Relaxed point defects in MgCdS2 (P-4m2)

Each is one defect in a periodic cell, named by the atoms that it adds and removes. Nearby atoms may have rearranged, and its site needn't be the most stable one. Unless it was free, the lattice is the bulk crystal's, which may come from another functional.

C in place of one S atom (CCd12Mg12S23, charge +2), loosely relaxed in r2SCAN:
48
Lattice="-4.0867 -8.1734 -5.7434 4.0867 -8.1734 5.7434 -8.1734 4.0867 5.7434" pbc="T T T"
Cd -6.147 -6.13 -3.146
S -6.089 -4.172 -1.472
S -6.11 -8.067 -1.446
S -1.991 -8.224 -1.276
S -2.017 -4.02 -1.264
S -1.909 -13.084 -0.496
Mg -0.072 -16.001 -0.067
Mg -8.14 -8.127 -0.079
Mg -8.09 -4.082 -0.089
Mg -4.141 -8.165 -0.022
Mg -4.13 -4.129 -0.002
Mg 0.019 -3.947 0.127
C -1.033 -14.002 0.583
S 0.034 -10.304 1.347
S -4.032 -10.245 1.267
S -4.051 -6.152 1.339
S -8.082 -6.103 1.324
S -4.079 -2.091 1.347
S -8.165 -2.044 1.336
S -0.064 -1.769 1.305
S 0.016 -6.082 1.37
Cd -10.181 -5.603 2.471
Cd -2.045 -10.263 2.846
Cd -6.029 -10.231 2.817
Cd 2.055 -10.215 2.89
Cd -2.043 -6.157 2.883
Cd -6.049 -6.048 2.877
Cd -6.07 -2.002 2.875
Cd -2.07 -1.99 2.903
Cd -9.626 -2.001 3.314
S -5.947 -8.168 4.293
S -2.027 -8.222 4.334
S -1.997 -4.079 4.343
S 1.965 -8.173 4.381
S -6.12 -4.044 4.404
S -6.153 -12.156 4.468
S -6.183 -0.015 4.472
Mg -4.041 -4.064 5.7
Mg -7.75 -8.177 5.769
Mg -0.083 -8.21 5.779
Mg -3.984 -8.125 5.758
Mg -8.09 -4.122 5.827
Mg -0.229 -4.238 5.986
S -4.127 -6.084 7.094
S -3.989 -1.992 7.052
S -0.293 -6.274 7.235
Cd -6.038 -2.245 8.422
Cd -2.244 -6.106 8.802

C in place of one S atom (CCd12Mg12S23, charge +4), loosely relaxed in r2SCAN:
48
Lattice="-4.0867 -8.1734 -5.7434 4.0867 -8.1734 5.7434 -8.1734 4.0867 5.7434" pbc="T T T"
S -4.173 -7.596 -4.97
Cd -6.487 -6.167 -2.531
S -2.12 -4.172 -1.396
S -2.079 -8.132 -1.342
S -6.125 -4.091 -1.287
S -2.015 -12.343 -1.202
S -6.145 -8.25 -1.237
Mg -4.098 -12.251 0.083
Mg -4.07 -8.214 0.079
Mg -0.018 -8.172 0.056
Mg -4.096 -4.211 0.06
Mg -8.174 -4.14 0.056
Mg 0.025 -12.315 0.162
C 0.173 -14.323 1.2
S -8.202 -2.062 1.328
S -4.054 -2.107 1.304
S -4.052 -10.235 1.397
S -0.107 -10.225 1.367
S -8.21 -6.208 1.383
S -4.122 -6.199 1.413
S -0.065 -6.12 1.385
Cd -6.133 -2.178 2.795
Cd -10.183 -2.091 2.823
Cd 1.832 -10.328 2.881
Cd -6.134 -6.191 2.912
Cd -2.106 -6.19 2.902
Cd 1.893 -6.038 2.899
Cd -2.081 -10.199 2.968
Cd -5.896 -10.144 3.044
Cd -2.505 -2.115 3.189
Cd -9.749 -6.177 3.296
S -6.084 -12.402 4.342
S 2.112 -8.194 4.371
S -2.028 -4.17 4.447
S -6.177 -4.129 4.407
S -6.014 -0.158 4.408
S -6.136 -8.162 4.539
S -2.029 -8.168 4.468
Mg -8.167 -0.441 5.375
Mg 0.031 -8.238 5.727
Mg -4.121 -4.18 5.681
Mg -4.053 -8.144 5.808
Mg -4.081 -0.151 5.933
S 0.14 -6.201 7.044
S -4.075 -6.083 7.298
S -4.05 -2.249 7.307
Cd -1.806 -6.359 8.603
Mg -4.025 -4.168 8.867

C in place of one S atom (CCd12Mg12S23, charge +1, atomic moments summing to 0.5 μB), loosely relaxed in r2SCAN:
48
Lattice="-4.0867 -8.1734 -5.7434 4.0867 -8.1734 5.7434 -8.1734 4.0867 5.7434" pbc="T T T"
Cd -6.021 -6.06 -3.214
S -6.105 -8.03 -1.452
S -6.1 -4.145 -1.444
S -1.998 -8.243 -1.267
S -2.029 -4.049 -1.282
S -1.884 -13.092 -0.609
Mg -0.157 -15.991 -0.099
Mg -8.132 -8.14 -0.07
Mg -8.114 -4.087 -0.098
Mg -4.154 -8.172 -0.006
Mg -4.136 -4.115 0.004
Mg 0.011 -3.961 0.115
C -0.923 -14.039 0.531
S 0.007 -10.272 1.331
S -4.066 -10.245 1.296
S -8.087 -6.104 1.33
S -8.165 -2.05 1.337
S -0.07 -1.794 1.303
S -4.057 -6.145 1.354
S 0.03 -6.071 1.381
S -4.072 -2.079 1.358
Cd -10.199 -5.648 2.49
Cd -2.049 -10.251 2.847
Cd -6.082 -10.227 2.838
Cd -6.06 -6.068 2.904
Cd -2.028 -6.13 2.889
Cd -6.069 -1.994 2.875
Cd -2.059 -1.974 2.924
Cd -9.679 -2.034 3.283
S 1.94 -8.293 4.32
S -5.995 -8.167 4.336
S -2.026 -8.205 4.342
S -1.977 -4.063 4.375
S -6.109 -4.037 4.408
S -6.178 -12.174 4.471
S -6.177 -0.005 4.466
Mg -3.998 -8.136 5.74
Mg -4.032 -4.048 5.731
Mg -7.839 -8.215 5.828
Mg -0.041 -8.193 5.762
Mg -8.081 -4.094 5.84
Mg -0.099 -4.243 5.937
S -4.098 -6.102 7.076
S -4.049 -1.989 7.081
S -0.231 -6.26 7.234
Cd -6.127 -6.182 8.561
Cd -6.075 -2.142 8.597
Cd -2.194 -6.095 8.77

C in place of one S atom (CCd12Mg12S23, charge +3, atomic moments summing to 0.6 μB), loosely relaxed in r2SCAN:
48
Lattice="-4.0867 -8.1734 -5.7434 4.0867 -8.1734 5.7434 -8.1734 4.0867 5.7434" pbc="T T T"
S -4.195 -7.6 -4.745
Cd -2.12 -6.086 -2.89
Cd -6.266 -6.174 -2.675
S -2.048 -12.34 -1.307
S -2.054 -8.095 -1.32
S -6.106 -4.115 -1.304
S -2.086 -4.07 -1.348
S -6.128 -8.224 -1.234
Mg -4.078 -12.266 0.049
Mg -0.009 -8.212 0.049
Mg -0.042 -12.476 0.125
Mg -4.049 -8.212 0.075
Mg -4.08 -4.182 0.063
Mg -8.164 -4.122 0.063
Mg -8.137 -8.308 0.205
S -0.165 -10.323 1.254
S -0.12 -6.128 1.32
S -4.057 -2.087 1.325
C 0.188 -14.273 1.417
S -4.042 -10.247 1.378
S -8.185 -6.192 1.4
S -4.14 -6.189 1.411
S -8.207 -2.071 1.4
Cd 1.778 -10.358 2.756
Cd 1.838 -6.059 2.823
Cd -6.126 -2.171 2.824
Cd -2.122 -6.214 2.898
Cd -5.886 -10.158 3.028
Cd -2.054 -10.222 2.951
Cd -6.133 -6.205 2.956
Cd -2.474 -2.087 3.19
Cd -9.786 -6.12 3.27
S 1.908 -8.24 4.153
S -6.067 -12.379 4.353
S -2.022 -4.172 4.427
S -6.136 -4.134 4.44
S -5.977 -0.134 4.417
S -2.07 -8.191 4.467
S -6.142 -8.194 4.554
Mg -8.142 -0.418 5.35
Mg 0.03 -8.236 5.696
Mg -4.081 -4.184 5.727
Mg -4.069 -8.17 5.856
S 0.17 -6.201 7.032
S -4.035 -6.083 7.324
S -4.038 -2.247 7.323
Cd -1.745 -6.304 8.629
Mg -4.083 -4.171 8.997

C in place of one S atom (CCd24Mg24S47, charge -2), relaxed in r2SCAN:
96
Lattice="8.1734 0 -11.4868 4.0867 12.2601 -5.7434 8.1734 4.0867 11.4868" pbc="T T T"
Cd 10.258 10.298 -14.349
S 10.221 8.201 -12.858
S 10.204 12.325 -12.851
S 14.312 12.316 -12.856
Mg 8.184 8.155 -11.487
Mg 12.257 8.175 -11.496
Mg 12.258 12.274 -11.544
Mg 8.174 0.243 -11.325
Mg 8.176 3.843 -11.327
C 8.169 2.044 -10.307
S 8.173 6.113 -10.164
S 12.246 6.135 -10.133
S 8.17 10.215 -10.145
S 12.257 10.226 -10.144
S 16.353 14.294 -10.131
Cd 6.519 2.046 -8.932
Cd 9.815 2.044 -8.927
Cd 6.169 6.053 -8.604
Cd 10.176 6.054 -8.606
Cd 6.136 10.223 -8.596
Cd 10.208 10.211 -8.624
Cd 14.298 10.219 -8.63
S 6.117 4.023 -7.109
S 10.226 4.028 -7.107
S 6.135 8.148 -7.111
S 10.217 8.158 -7.111
S 14.298 8.176 -7.1
S 6.12 12.24 -7.083
S 10.213 12.257 -7.098
S 14.304 12.262 -7.101
Mg 4.109 0.013 -5.759
Mg 4.107 4.072 -5.762
Mg 8.171 4.071 -5.799
Mg 12.234 4.076 -5.761
Mg 4.098 8.188 -5.741
Mg 8.172 8.168 -5.75
Mg 12.25 8.163 -5.744
Mg 8.153 12.285 -5.728
Mg 12.255 12.265 -5.745
Mg 16.353 12.271 -5.742
S 4.064 2.043 -4.374
S 8.169 2.042 -4.387
S 4.085 6.128 -4.401
S 8.174 6.118 -4.398
S 12.272 6.124 -4.387
S 4.09 10.231 -4.421
S 8.166 10.21 -4.392
S 12.257 10.217 -4.398
S 16.344 10.225 -4.395
S 12.265 14.307 -4.387
S 16.359 14.31 -4.391
Cd 6.121 2.046 -2.879
Cd 10.213 2.05 -2.888
Cd 2.048 6.126 -2.857
Cd 6.126 6.134 -2.882
Cd 10.219 6.124 -2.883
Cd 10.204 10.215 -2.879
Cd 14.306 10.196 -2.857
Cd 6.095 10.287 -2.866
Cd 14.319 14.316 -2.876
Cd 2.033 2.044 -2.807
Cd 14.306 6.128 -2.813
S 6.125 4.092 -1.353
S 10.216 4.085 -1.352
S 6.13 8.186 -1.368
S 10.217 8.169 -1.359
S 10.226 12.255 -1.354
S 14.306 12.265 -1.362
S 2.035 4.11 -1.343
S 14.313 4.07 -1.34
S 14.311 8.188 -1.342
Mg 4.065 4.06 0.015
Mg 8.169 4.089 -0.001
Mg 12.278 4.117 0.012
Mg 12.277 8.138 0.011
Mg 8.169 8.172 -0.009
Mg 12.268 12.247 0.002
Mg 8.151 12.266 -0.029
S 8.178 10.216 1.35
S 4.075 2.042 1.371
S 8.162 6.133 1.358
S 12.262 6.128 1.375
S 12.272 10.205 1.352
S 12.263 14.292 1.353
Cd 6.091 2.044 2.856
Cd 6.109 6.12 2.866
Cd 10.246 6.129 2.86
Cd 10.233 10.205 2.867
Cd 10.222 14.321 2.888
S 6.134 4.087 4.398
S 10.206 4.089 4.4
S 10.202 8.171 4.399
S 10.219 12.251 4.386
Mg 8.17 4.089 5.761
Mg 8.167 8.167 5.758
S 8.168 6.13 7.115

C in place of one S atom (CCd24Mg24S47, atomic moments summing to 1 μB), relaxed in r2SCAN:
96
Lattice="8.1734 0 -11.4868 4.0867 12.2601 -5.7434 8.1734 4.0867 11.4868" pbc="T T T"
Cd 10.207 6.086 -14.316
Cd 10.211 10.223 -14.335
S 10.231 12.341 -12.93
S 14.319 12.306 -12.889
S 10.213 8.163 -12.836
Mg 12.262 12.274 -11.551
Mg 8.174 8.139 -11.466
Mg 12.268 8.168 -11.499
Mg 8.212 0.12 -11.356
Mg 8.134 3.954 -11.356
S 12.264 10.231 -10.174
S 8.167 6.07 -10.111
S 12.263 6.128 -10.139
S 8.172 10.22 -10.142
S 16.371 14.312 -10.107
C 8.178 2.042 -9.995
Cd 10.123 1.978 -8.859
Cd 6.116 6.132 -8.591
Cd 10.229 6.094 -8.6
Cd 6.13 10.25 -8.594
Cd 10.231 10.206 -8.639
Cd 14.295 10.22 -8.634
Cd 14.299 14.29 -8.626
S 6.13 4.038 -7.152
S 10.213 3.986 -7.184
S 6.127 8.188 -7.092
S 10.229 8.161 -7.112
S 14.304 8.178 -7.107
S 10.242 12.242 -7.11
S 14.309 12.25 -7.099
S 6.118 12.295 -7.049
Mg 4.12 0.011 -5.78
Mg 8.182 4.051 -5.805
Mg 12.236 4.054 -5.782
Mg 8.184 8.161 -5.754
Mg 8.204 12.252 -5.751
Mg 4.085 8.2 -5.722
Mg 12.266 8.164 -5.743
Mg 12.274 12.24 -5.734
Mg 16.345 12.246 -5.729
S 4.093 2.042 -4.394
S 8.181 2.03 -4.409
S 4.072 6.124 -4.382
S 8.182 6.096 -4.431
S 12.255 6.101 -4.41
S 8.185 10.206 -4.398
S 12.288 10.196 -4.366
S 16.348 10.201 -4.365
S 4.094 10.268 -4.362
S 12.271 14.292 -4.391
S 16.348 14.294 -4.386
Cd 2.054 2.047 -2.876
Cd 6.146 2.033 -2.882
Cd 6.144 6.115 -2.897
Cd 10.211 6.115 -2.888
Cd 14.289 6.118 -2.874
Cd 6.154 10.221 -2.853
Cd 10.223 10.224 -2.875
Cd 10.236 14.305 -2.857
Cd 14.31 14.292 -2.865
Cd 14.325 10.19 -2.822
S 6.134 4.08 -1.365
S 10.219 4.075 -1.363
S 6.138 8.157 -1.371
S 10.209 8.166 -1.376
S 1.993 4.038 -1.28
S 14.355 4.133 -1.274
S 14.316 8.129 -1.304
S 10.227 12.26 -1.348
S 14.304 12.254 -1.333
Mg 4.095 4.075 0
Mg 8.177 4.078 -0.003
Mg 12.254 4.083 0.006
Mg 8.175 8.171 -0.005
Mg 12.235 8.173 0
Mg 8.171 12.287 -0.013
Mg 12.259 12.269 0.022
S 4.142 2.031 1.337
S 8.172 6.126 1.348
S 12.21 6.13 1.336
S 8.166 10.229 1.333
S 12.253 10.217 1.358
S 12.258 14.319 1.377
Cd 14.397 6.18 2.627
Cd 6.13 6.127 2.868
Cd 10.203 6.129 2.889
Cd 10.202 10.236 2.867
Cd 10.234 14.344 2.926
S 6.136 4.09 4.394
S 10.218 4.079 4.394
S 10.21 8.186 4.385
S 10.216 12.272 4.404
Mg 8.171 8.175 5.744
Mg 12.273 8.166 5.719
Mg 8.177 4.091 5.752
S 8.17 6.135 7.107

C in place of one S atom (CCd24Mg24S47, charge -1, atomic moments summing to 0.5 μB), relaxed in r2SCAN:
96
Lattice="8.1734 0 -11.4868 4.0867 12.2601 -5.7434 8.1734 4.0867 11.4868" pbc="T T T"
Cd 10.24 10.249 -14.353
S 14.301 12.34 -12.877
S 10.218 8.177 -12.846
S 10.208 12.274 -12.831
Mg 8.179 8.102 -11.467
Mg 12.263 8.178 -11.493
Mg 8.179 12.247 -11.491
Mg 12.27 12.269 -11.519
Mg 8.225 3.787 -11.425
S 8.177 6.003 -10.174
C 8.172 2.051 -10.139
S 12.256 6.134 -10.137
S 8.157 10.184 -10.133
S 12.259 10.225 -10.138
S 16.353 14.304 -10.123
Cd 6.441 1.958 -8.798
Cd 9.902 2.13 -8.797
Cd 6.161 6.069 -8.606
Cd 10.192 6.092 -8.619
Cd 6.124 10.237 -8.579
Cd 10.208 10.221 -8.623
Cd 14.305 10.224 -8.624
S 6.134 4.011 -7.13
S 10.223 4.073 -7.089
S 6.131 8.156 -7.107
S 10.21 8.167 -7.115
S 14.302 8.179 -7.1
S 6.095 12.284 -7.067
S 10.204 12.261 -7.09
S 14.3 12.263 -7.094
Mg 4.113 4.09 -5.767
Mg 8.164 4.08 -5.772
Mg 12.252 4.077 -5.754
Mg 12.25 8.175 -5.753
Mg 4.096 8.246 -5.728
Mg 8.171 8.174 -5.747
Mg 8.151 12.29 -5.721
Mg 12.253 12.261 -5.737
Mg 16.347 12.267 -5.738
S 4.09 2.043 -4.399
S 8.172 2.043 -4.386
S 8.167 6.126 -4.395
S 12.248 6.132 -4.403
S 4.087 6.159 -4.407
S 8.169 10.217 -4.39
S 12.266 10.212 -4.382
S 16.345 10.218 -4.387
S 4.08 10.344 -4.427
S 12.256 14.305 -4.381
S 16.35 14.307 -4.386
Cd 2.056 2.039 -2.87
Cd 6.128 2.046 -2.872
Cd 10.214 2.051 -2.875
Cd 2.049 6.122 -2.865
Cd 6.122 6.144 -2.874
Cd 10.21 6.13 -2.874
Cd 14.283 6.141 -2.872
Cd 10.21 10.216 -2.87
Cd 6.104 10.288 -2.874
Cd 14.31 14.299 -2.866
Cd 14.313 10.189 -2.844
S 2.059 4.079 -1.36
S 6.13 4.096 -1.354
S 14.286 4.106 -1.353
S 6.129 8.205 -1.372
S 10.212 4.09 -1.347
S 10.23 8.17 -1.348
S 14.335 8.153 -1.326
S 10.223 12.26 -1.35
S 14.309 12.251 -1.345
Mg 4.086 4.063 0.017
Mg 8.17 4.092 0.008
Mg 12.257 4.116 0.022
Mg 12.283 8.14 0.023
Mg 8.173 8.183 -0.008
Mg 8.15 12.281 -0.03
Mg 12.264 12.254 0.01
Mg 16.293 4.387 0.066
S 8.176 10.233 1.345
S 4.05 2.049 1.388
S 8.178 6.142 1.357
S 12.291 6.126 1.396
S 12.273 10.209 1.357
S 12.264 14.304 1.362
Cd 6.092 2.043 2.863
Cd 6.124 6.129 2.867
Cd 10.25 6.134 2.869
Cd 10.228 10.226 2.869
Cd 10.224 14.321 2.891
S 6.134 4.09 4.392
S 10.21 4.084 4.396
S 10.213 8.183 4.393
S 10.222 12.268 4.4
Mg 8.171 4.087 5.75
Mg 8.173 8.174 5.746
S 8.169 6.132 7.101
